Relaxed surfaces of Ga2Se5 (P21212)

Miller indices refer to the conventional cell with roughly a = 6.3 Å, b = 15.3 Å, c = 3.8 Å. A slab's termination, or an adsorbate's site, needn't be the most stable one. Unless it was free, the lattice is the bulk crystal's, which may come from another functional.

A (010) slab (8 Ga and 20 Se atoms), relaxed in r2SCAN:
28
Lattice="6.2796 0 0 0 7.6922 0 0 0 29.2794" pbc="T T F"
Se 3.315 4.819 7.381
Se 4.609 2.927 7.88
Se 4.639 6.687 7.891
Se 1.447 2.918 10.061
Ga 3.917 2.898 10.136
Se 1.451 6.783 10.055
Ga 3.921 6.752 10.138
Ga 0.76 4.844 11.429
Ga 0.804 0.996 11.468
Se 4.61 0.977 11.518
Se 4.573 4.822 11.523
Se 1.625 4.894 13.629
Se 1.647 1.041 13.673
Se 6.275 6.367 14.629
Se 0.005 2.521 14.65
Se 4.632 4.887 15.607
Se 4.655 1.048 15.651
Se 1.707 0.976 17.756
Se 1.669 4.824 17.761
Ga 5.476 4.842 17.812
Ga 5.519 0.998 17.851
Ga 2.359 2.906 19.141
Ga 2.363 6.744 19.144
Se 4.829 2.937 19.224
Se 4.833 6.764 19.219
Se 1.64 2.841 21.389
Se 1.671 6.773 21.399
Se 2.965 0.973 21.898

A (010) slab (4 Ga and 10 Se atoms), relaxed in r2SCAN with the first 6 atoms held:
14
Lattice="3.8461 0 0 0 6.2796 0 0 0 27.9936" pbc="T T F"
Se 2.803 4.646 11.158
Se 2.91 1.707 13.241
Ga 2.868 5.519 13.354
Ga 0.978 2.379 14.64
Se 0.936 4.847 14.753
Se 1.043 1.506 16.836
Se 0.922 5.729 5.993
Ga 2.846 0.218 7.101
Se 2.807 1.556 9.028
Se 1.317 6.276 10.162
Se 2.53 3.136 17.832
Se 1.039 4.696 18.965
Ga 1 3.358 20.892
Se 2.924 2.589 22
